Relaxed crystal structures

NiC4N6 (P42/mnm), relaxed in r2SCAN:
{"group": "P4_2/mnm", "cell": {"a": 6.659, "c": 7.284}, "sites": [["Ni", "2a", 0, 0, 0], ["C", "8j", 0.2986, 0.2986, 0.1547], ["N", "4f", 0.229, 0.229, 0], ["N", "8j", 0.3523, 0.3523, 0.2982]]}

K2Ni(CN)4 (P21/c), relaxed in r2SCAN:
{"group": "P2_1/c", "cell": {"a": 4.273, "b": 7.65, "c": 13.101, "beta": 92.66}, "sites": [["Ni", "2a", 0, 0, 0], ["K", "4e", 0.2826, 0.4542, 0.1549], ["C", "4e", 0.1481, 0.2084, -0.0476], ["C", "4e", -0.151, 0.1163, 0.1096], ["N", "4e", 0.2398, 0.3432, -0.0746], ["N", "4e", -0.2407, 0.1948, 0.1787]]}

K2Ni(CN)4 (P21/c), relaxed in r2SCANh:
{"group": "P2_1/c", "cell": {"a": 4.276, "b": 7.65, "c": 13.103, "beta": 92.49}, "sites": [["Ni", "2a", 0, 0, 0], ["K", "4e", 0.2822, 0.4543, 0.1547], ["C", "4e", 0.1486, 0.2088, -0.0478], ["C", "4e", -0.152, 0.1167, 0.11], ["N", "4e", 0.2399, 0.3431, -0.0748], ["N", "4e", -0.2417, 0.1949, 0.1787]]}

K2Ni3C14Te4 (P6/m), relaxed in r2SCAN:
{"group": "P6/m", "cell": {"a": 6.492, "c": 11.022}, "sites": [["Ni", "3f", 0.5, 0, 0], ["Te", "4h", "1/3", "2/3", 0.1502], ["K", "2e", 0, 0, 0.1843], ["C", "6k", 0.2385, 0.0478, 0.5], ["C", "6k", 0.4766, 0.0954, 0.5], ["C", "2d", "1/3", "2/3", 0.5]]}

Cs2Ni3C14Te4 (P6/m), relaxed in r2SCAN:
{"group": "P6/m", "cell": {"a": 6.51, "c": 11.684}, "sites": [["Ni", "3f", 0.5, 0, 0], ["Te", "4h", "1/3", "2/3", 0.1407], ["Cs", "2e", 0, 0, 0.2075], ["C", "6k", 0.2385, 0.0478, 0.5], ["C", "6k", 0.4766, 0.0954, 0.5], ["C", "2d", "1/3", "2/3", 0.5]]}

Cs2Ni3C14Bi4 (P6/m), relaxed in r2SCAN:
{"group": "P6/m", "cell": {"a": 6.476, "c": 12.542}, "sites": [["Ni", "3f", 0.5, 0, 0], ["Bi", "4h", "1/3", "2/3", 0.1477], ["Cs", "2e", 0, 0, 0.229], ["C", "6k", 0.2385, 0.0478, 0.5], ["C", "6k", 0.4765, 0.0954, 0.5], ["C", "2d", "1/3", "2/3", 0.5]]}

Cs2Ni3BC13Te4 (P-6), relaxed in r2SCAN:
{"group": "P-6", "cell": {"a": 6.577, "c": 11.72}, "sites": [["Ni", "3j", 0.4998, -0.0004, 0], ["Te", "2h", "1/3", "2/3", 0.1399], ["Te", "2i", "2/3", "1/3", 0.1393], ["Cs", "2g", 0, 0, 0.2264], ["C", "3k", 0.2355, 0.0423, 0.5], ["C", "3k", 0.763, 0.9555, 0.5], ["C", "3k", 0.4691, 0.0855, 0.5], ["C", "3k", 0.5222, 0.9025, 0.5], ["C", "1d", "1/3", "2/3", 0.5], ["B", "1f", "2/3", "1/3", 0.5]]}

Cs4Ni6BC27Te8 (Pm), relaxed in r2SCAN:
{"group": "Pm", "cell": {"a": 13.084, "b": 11.724, "c": 6.542, "beta": 119.99}, "sites": [["Ni", "1a", 0.25, 0, 0], ["Ni", "1a", 0.7404, 0, 0.0007], ["Ni", "1a", -0.0052, 0, 0.5001], ["Ni", "1a", 0.4958, 0, 0.501], ["Ni", "1a", 0.25, 0, 0.5105], ["Ni", "1a", 0.7404, 0, 0.4907], ["Te", "2c", 0.1617, 0.1399, 0.667], ["Te", "2c", 0.662, 0.1399, 0.6673], ["Te", "2c", 0.3292, 0.1392, 0.3344], ["Te", "2c", 0.8279, 0.1401, 0.3332], ["Cs", "2c", -0.0029, 0.2167, 0.0026], ["Cs", "2c", 0.4933, 0.2201, -0.0015], ["B", "1b", 0.327, 0.5, 0.3353], ["C", "1b", 0.8269, 0.5, 0.3335], ["C", "1b", 0.1584, 0.5, 0.6657], ["C", "1b", 0.6621, 0.5, 0.6698], ["C", "1b", 0.1107, 0.5, 0.0442], ["C", "1b", 0.6135, 0.5, 0.0481], ["C", "1b", 0.4722, 0.5, 0.1948], ["C", "1b", 0.97, 0.5, 0.1913], ["C", "1b", 0.398, 0.5, 0.7672], ["C", "1b", 0.8972, 0.5, 0.7608], ["C", "1b", 0.3747, 0.5, 0.9566], ["C", "1b", 0.8747, 0.5, 0.9532], ["C", "1b", 0.0154, 0.5, 0.8075], ["C", "1b", 0.518, 0.5, 0.8115], ["C", "1b", 0.0885, 0.5, 0.2385], ["C", "1b", 0.5903, 0.5, 0.2393], ["C", "1b", 0.2275, 0.5, 0.0871], ["C", "1b", 0.7324, 0.5, 0.0961], ["C", "1b", 0.4514, 0.5, 0.386], ["C", "1b", 0.9453, 0.5, 0.381], ["C", "1b", 0.302, 0.5, 0.5328], ["C", "1b", 0.8029, 0.5, 0.5236], ["C", "1b", 0.2535, 0.5, 0.9026], ["C", "1b", 0.7566, 0.5, 0.9067], ["C", "1b", 0.0399, 0.5, 0.6185], ["C", "1b", 0.5438, 0.5, 0.6222], ["C", "1b", 0.1832, 0.5, 0.4788], ["C", "1b", 0.6848, 0.5, 0.4775]]}

Cs2Ni(CN)4 (C2/m), relaxed in r2SCAN:
{"group": "C2/m", "cell": {"a": 11.855, "b": 7.981, "c": 5.432, "beta": 95.11}, "sites": [["Cs", "4i", 0.3451, 0, 0.7227], ["Ni", "2a", 0, 0, 0], ["C", "8j", 0.0743, 0.1637, 0.8411], ["N", "8j", 0.1221, 0.2698, 0.7461]]}
